Relaxed point defects in Hf9Mo4Ge (P63/mmc)

Each is one defect in a periodic cell, named by the atoms that it adds and removes. Nearby atoms may have rearranged, and its site needn't be the most stable one. Unless it was free, the lattice is the bulk crystal's, which may come from another functional.

One interstitial O atom (Ge2Hf18Mo8O), relaxed in r2SCAN with the lattice free:
29
Lattice="-4.3201 -7.5324 -0.0046 -8.6402 0 0 0 -0.0053 -8.6527" pbc="T T T"
Hf -4.32 -4.586 -8.272
Hf -6.073 -1.489 -8.274
Hf -2.566 -1.489 -8.274
Hf -8.64 -6.952 -6.516
Mo -11.55 -6.718 -6.49
Mo -5.729 -6.718 -6.49
Hf -10.289 -4.078 -6.5
Hf -6.991 -4.078 -6.5
Ge -4.32 -2.563 -6.484
Mo -8.64 -1.665 -6.515
Hf -4.32 -4.585 -4.705
Hf -6.092 -1.48 -4.735
Hf -2.548 -1.48 -4.735
Mo -8.64 -0.007 -4.333
Hf -8.64 -2.961 -3.965
Hf -10.412 -6.066 -3.934
Hf -6.868 -6.066 -3.934
Mo -4.32 -5.882 -2.155
Ge -8.64 -4.983 -2.186
Hf -5.968 -3.468 -2.17
Hf -2.671 -3.468 -2.17
Mo -7.23 -0.828 -2.18
Mo -1.409 -0.828 -2.18
Hf -4.32 -0.594 -2.154
Hf -10.393 -6.057 -0.396
Hf -6.887 -6.057 -0.396
Hf -8.64 -2.961 -0.398
Mo -8.64 -0.004 -0.006
O -4.32 -0.004 -0.006
